Relaxed surfaces of MgCdSb4 (F222)

Miller indices refer to the conventional cell with roughly a = 12.2 Å, b = 12.2 Å, c = 5.0 Å. A slab's termination, or an adsorbate's site, needn't be the most stable one. Unless it was free, the lattice is the bulk crystal's, which may come from another functional.

A (100) slab (6 Cd, 6 Mg and 24 Sb atoms), relaxed in r2SCAN+rVV10 with the first 22 atoms held:
36
Lattice="6.5774 0 0 -2.7223 9.304 0 0 0 32.5018" pbc="T T F"
Sb 5.639 1.065 11.485
Sb 2.866 3.587 11.485
Sb 0.989 5.717 11.485
Sb -1.784 8.239 11.485
Mg 0.964 2.326 13.231
Mg 2.891 6.978 13.231
Sb 1.417 0.089 14.976
Sb 0.511 4.563 14.976
Sb 3.345 4.741 14.976
Sb 2.438 9.215 14.976
Cd 4.252 2.326 16.251
Cd -0.397 6.978 16.251
Sb 1.903 1.261 17.525
Sb 0.025 3.391 17.525
Sb 3.83 5.913 17.525
Sb 1.953 8.043 17.525
Mg 0 0 19.271
Mg 1.928 4.652 19.271
Sb -0.453 2.237 21.017
Sb 2.381 2.415 21.017
Sb 1.474 6.889 21.017
Sb 4.308 7.067 21.017
Mg 2.936 9.205 8.649
Sb 2.511 2.486 8.885
Sb 1.489 6.699 8.856
Sb 4.367 6.893 8.905
Sb -0.277 2.487 8.969
Cd 0.433 9.286 10.106
Cd 5.201 4.658 10.45
Cd 3.501 0.143 22.156
Cd 4.987 4.595 22.292
Sb 0.873 5.462 23.518
Sb -1.538 8.329 23.548
Sb 2.802 3.44 23.641
Sb 5.861 1.18 23.659
Mg 2.411 7.649 23.895

A (010) slab (6 Cd, 6 Mg and 24 Sb atoms), relaxed in r2SCAN+rVV10:
36
Lattice="5.0355 0 0 0 12.0812 0 0 0 32.6094" pbc="T T F"
Cd 1.259 9.061 7.989
Sb 2.029 1.831 8.845
Sb 0.489 4.21 8.845
Sb 4.199 7.663 8.981
Sb 3.354 10.459 8.981
Mg 0.178 0.356 10.325
Mg 2.339 5.684 10.325
Sb 0.629 7.766 11.44
Sb 1.889 10.356 11.44
Sb 3.062 1.769 11.488
Sb 4.491 4.272 11.488
Cd 3.777 9.061 13.2
Cd 1.259 3.02 13.328
Sb 1.894 7.786 14.974
Sb 0.624 10.336 14.974
Sb 4.409 1.749 15.087
Sb 3.144 4.291 15.087
Mg 2.485 0 16.305
Mg 0.033 6.041 16.305
Sb 3.144 7.79 17.522
Sb 4.409 10.332 17.522
Sb 0.624 1.746 17.636
Sb 1.894 4.295 17.636
Cd 1.259 9.061 19.282
Cd 3.777 3.02 19.409
Sb 4.491 7.81 21.121
Sb 3.062 10.312 21.121
Sb 1.889 1.725 21.169
Sb 0.629 4.316 21.169
Mg 2.339 6.397 22.285
Mg 0.178 11.725 22.285
Sb 3.354 1.622 23.629
Sb 4.199 4.419 23.629
Sb 0.489 7.871 23.765
Sb 2.029 10.25 23.765
Cd 1.259 3.02 24.621

A (100) slab (6 Cd, 6 Mg and 24 Sb atoms), relaxed in r2SCAN+rVV10 with the first 18 atoms held:
36
Lattice="6.5774 0 0 2.7223 9.304 0 0 0 30.756" pbc="T T F"
Mg 5.614 2.326 11.485
Mg 3.686 6.978 11.485
Sb 0.939 1.065 13.231
Sb 3.711 3.587 13.231
Sb 5.589 5.717 13.231
Sb 8.361 8.239 13.231
Cd 3.289 0 14.505
Cd 1.361 4.652 14.505
Sb 7.031 2.237 15.78
Sb 4.197 2.415 15.78
Sb 5.103 6.889 15.78
Sb 2.269 7.067 15.78
Mg 0 0 17.525
Mg 4.65 4.652 17.525
Sb 4.675 1.261 19.271
Sb 6.552 3.391 19.271
Sb 2.747 5.913 19.271
Sb 4.625 8.043 19.271
Sb 2.929 5.762 6.825
Sb 6.657 3.303 7.022
Sb 4.966 1.034 7.062
Cd 2.489 2.092 7.837
Sb 4.862 7.33 8.046
Cd 7.618 6.752 8.695
Sb 3.722 4.919 9.463
Sb 5.309 0.082 9.708
Sb 6.553 4.248 9.662
Sb 1.556 0.072 9.915
Cd 2.364 2.375 20.282
Cd 6.809 6.863 20.634
Sb 3.292 4.616 21.821
Sb 6.096 4.326 21.932
Sb 4.412 9.302 21.86
Mg 5.511 1.366 21.967
Mg 2.569 7.259 22.336
Sb 6.793 8.6 23.255

A (311) slab (5 Cd, 5 Mg and 20 Sb atoms), relaxed in r2SCAN+rVV10 with the first 9 atoms held:
30
Lattice="6.5774 0 0 2.8913 9.2294 0 0 0 28.2197" pbc="T T F"
Sb 8.48 7.718 11.896
Cd 2.325 4.172 13.279
Sb 4.675 5.811 13.546
Sb 6.067 1.646 13.78
Sb 3.233 1.512 13.897
Mg 6.577 7.907 14.041
Sb 6.552 4.2 14.94
Cd 0.397 0.654 16.324
Sb 2.747 2.294 16.591
Sb 5.775 3.565 6.94
Sb 3.368 8.567 7.585
Sb 7.141 8.593 7.762
Cd 3.531 2.297 7.903
Mg 6.522 5.896 8.316
Sb 0.83 1.966 8.606
Cd 4.175 7.702 10.143
Sb 3.714 0.086 10.499
Sb 8.036 5.15 10.72
Mg 5.714 2.142 10.915
Sb 5.163 4.977 10.869
Sb 7.063 7.407 16.81
Sb 4.231 7.24 17.008
Mg 4.711 4.396 17.208
Sb 4.673 0.701 18.031
Mg 2.194 1.035 19.394
Cd 7.824 6.442 19.411
Sb 2.418 3.816 19.483
Sb 3.747 7.874 19.759
Sb 5.124 3.773 20.08
Sb 5.639 6.338 21.15

A (131) slab (5 Cd, 5 Mg and 20 Sb atoms), relaxed in r2SCAN+rVV10 with the first 9 atoms held:
30
Lattice="6.5443 0 0 -2.906 9.2483 0 0 0 28.2634" pbc="T T F"
Sb 0.33 8.656 11.657
Mg 2.67 7.008 11.912
Sb 5.978 1.29 13.298
Cd -0.602 5.012 14.202
Sb -0.151 7.85 14.337
Sb 3.553 7.994 14.462
Sb 1.299 2.912 14.711
Mg 3.638 1.263 14.966
Sb 4.041 4.794 16.352
Sb 0.254 3.474 7.048
Sb 0.711 0.936 8.183
Sb 2.141 5.007 8.463
Sb 3.456 0.958 8.641
Cd 0.863 7.441 8.656
Mg 4.657 3.603 8.847
Sb -1.586 7.055 10.215
Cd 1.279 1.515 11.033
Sb 1.713 4.369 11.212
Sb -1.123 4.538 11.433
Cd 3.868 8.457 17.309
Sb 0.809 2.066 17.384
Sb 4.488 2.245 17.526
Sb -0.633 6.386 17.78
Mg 1.759 4.751 18.085
Sb 2.185 8.248 19.605
Cd -0.693 2.915 20.111
Mg -0.614 8.522 20.059
Sb -1.196 5.645 20.511
Sb 2.533 5.641 20.64
Sb 0.169 0.58 21.306

A (010) slab (12 Cd, 12 Mg and 48 Sb atoms), relaxed in r2SCAN+rVV10:
72
Lattice="10.0711 0 0 5.0355 12.0812 0 0 0 32.6094" pbc="T T F"
Cd 9.444 2.198 8.432
Cd 3.15 3.834 8.427
Sb 2.043 1.188 8.734
Sb 10.551 4.843 8.735
Sb 9.71 7.637 8.839
Sb 7.919 10.475 8.84
Sb 6.759 1.679 8.857
Sb 5.835 4.349 8.857
Sb 4.511 7.848 8.862
Sb 13.117 10.262 8.863
Mg 7.61 6.285 10.21
Mg 10.02 11.826 10.211
Mg 2.663 6.354 10.369
Mg 14.966 11.758 10.367
Sb 3.132 1.701 11.37
Sb 8.139 1.734 11.392
Sb 4.455 4.295 11.391
Sb 9.462 4.33 11.371
Sb 5.599 7.808 11.481
Sb 10.637 7.781 11.542
Sb 6.992 10.332 11.542
Sb 12.032 10.304 11.483
Cd 1.263 3.017 13.115
Cd 6.295 3.013 13.189
Cd 3.784 9.059 13.31
Cd 8.811 9.052 13.322
Sb 4.394 1.731 14.929
Sb 9.465 1.748 14.921
Sb 3.138 4.283 14.922
Sb 8.193 4.293 14.928
Sb 6.925 7.785 15.086
Sb 11.972 7.786 15.081
Sb 5.666 10.327 15.089
Sb 10.699 10.322 15.079
Mg 7.598 0.004 16.248
Mg 4.986 6.034 16.278
Mg 10.046 6.034 16.278
Mg 7.598 12.064 16.308
Sb 5.666 1.741 17.467
Sb 10.699 1.746 17.476
Sb 1.901 4.282 17.475
Sb 6.925 4.283 17.47
Sb 8.193 7.774 17.628
Sb 13.209 7.785 17.634
Sb 4.394 10.337 17.627
Sb 9.465 10.32 17.635
Cd 3.784 3.009 19.246
Cd 8.811 3.016 19.234
Cd 6.295 9.055 19.367
Cd 11.334 9.051 19.441
Sb 6.992 1.736 21.014
Sb 10.637 4.287 21.014
Sb 1.961 1.764 21.073
Sb 5.599 4.26 21.075
Sb 9.462 7.738 21.185
Sb 4.455 7.773 21.165
Sb 8.139 10.334 21.164
Sb 13.204 10.367 21.186
Mg 4.895 0.31 22.188
Mg 2.663 5.714 22.187
Mg 10.02 0.242 22.345
Mg 7.61 5.783 22.346
Sb 7.919 1.593 23.716
Sb 3.046 1.806 23.693
Sb 4.511 4.22 23.694
Sb 9.71 4.431 23.717
Sb 5.835 7.719 23.699
Sb 6.759 10.389 23.699
Sb 10.551 7.225 23.821
Sb 12.115 10.88 23.822
Cd 13.221 8.234 24.129
Cd 9.444 9.87 24.124

A (100) slab (12 Cd, 12 Mg and 48 Sb atoms), relaxed in r2SCAN+rVV10:
72
Lattice="10.0711 0 0 5.0355 12.153 0 0 0 32.5018" pbc="T T F"
Mg 4.627 1.269 8.411
Sb 8.229 11.057 8.575
Sb 1.759 1.469 8.685
Mg 5.676 9.968 8.658
Sb 7.299 1.509 8.834
Sb 13.143 10.994 8.781
Sb 5.768 5.008 8.873
Sb 10.803 5.09 8.851
Sb 4.303 7.41 8.919
Sb 9.293 7.466 8.855
Cd 11.255 9.16 9.94
Cd 3.711 3.431 10.071
Cd 9.013 3.403 10.214
Sb 9.397 11.021 11.201
Sb 0.766 1.448 11.349
Sb 5.681 1.43 11.291
Cd 5.896 8.678 11.259
Sb 14.443 11.119 11.337
Sb 6.907 4.887 11.473
Sb 11.923 5.002 11.476
Sb 8.313 7.385 11.503
Sb 13.178 7.563 11.535
Mg 2.535 0.027 13.085
Mg 7.46 0.09 13.124
Mg 4.972 6.039 13.236
Mg 10.067 6.104 13.348
Sb 4.394 1.285 14.88
Sb 9.423 1.277 14.877
Sb 5.649 10.888 14.852
Sb 10.653 10.878 14.853
Sb 3.114 4.809 15.028
Sb 8.148 4.816 15.028
Sb 6.866 7.337 15.04
Sb 11.968 7.36 15.057
Cd 6.239 3.044 16.226
Cd 11.26 3.044 16.226
Cd 8.828 9.082 16.202
Cd 13.864 9.158 16.25
Sb 3.114 1.278 17.424
Sb 8.148 1.271 17.424
Sb 6.933 10.881 17.395
Sb 11.902 10.903 17.413
Sb 4.394 4.802 17.573
Sb 9.423 4.81 17.576
Sb 5.617 7.363 17.599
Sb 10.684 7.352 17.6
Mg 5.032 12.137 19.104
Mg 4.972 0.049 19.217
Mg 7.46 5.998 19.329
Mg 2.535 6.061 19.368
Sb 8.142 10.678 20.917
Sb 13.348 10.856 20.95
Sb 1.851 1.085 20.977
Sb 6.907 1.201 20.98
Sb 10.837 4.64 21.103
Sb 9.408 7.122 21.115
Sb 5.681 4.658 21.162
Cd 10.932 9.563 21.193
Sb 4.362 7.22 21.251
Cd 9.013 2.684 22.239
Cd 3.711 2.657 22.381
Cd 6.22 9.08 22.513
Sb 9.338 10.831 23.533
Sb 0.732 0.998 23.602
Sb 5.768 1.079 23.58
Sb 7.299 4.579 23.618
Sb 14.328 10.775 23.598
Sb 8.108 7.247 23.672
Sb 11.83 4.619 23.768
Mg 10.711 8.272 23.794
Sb 3.193 7.184 23.877
Mg 4.627 4.818 24.041
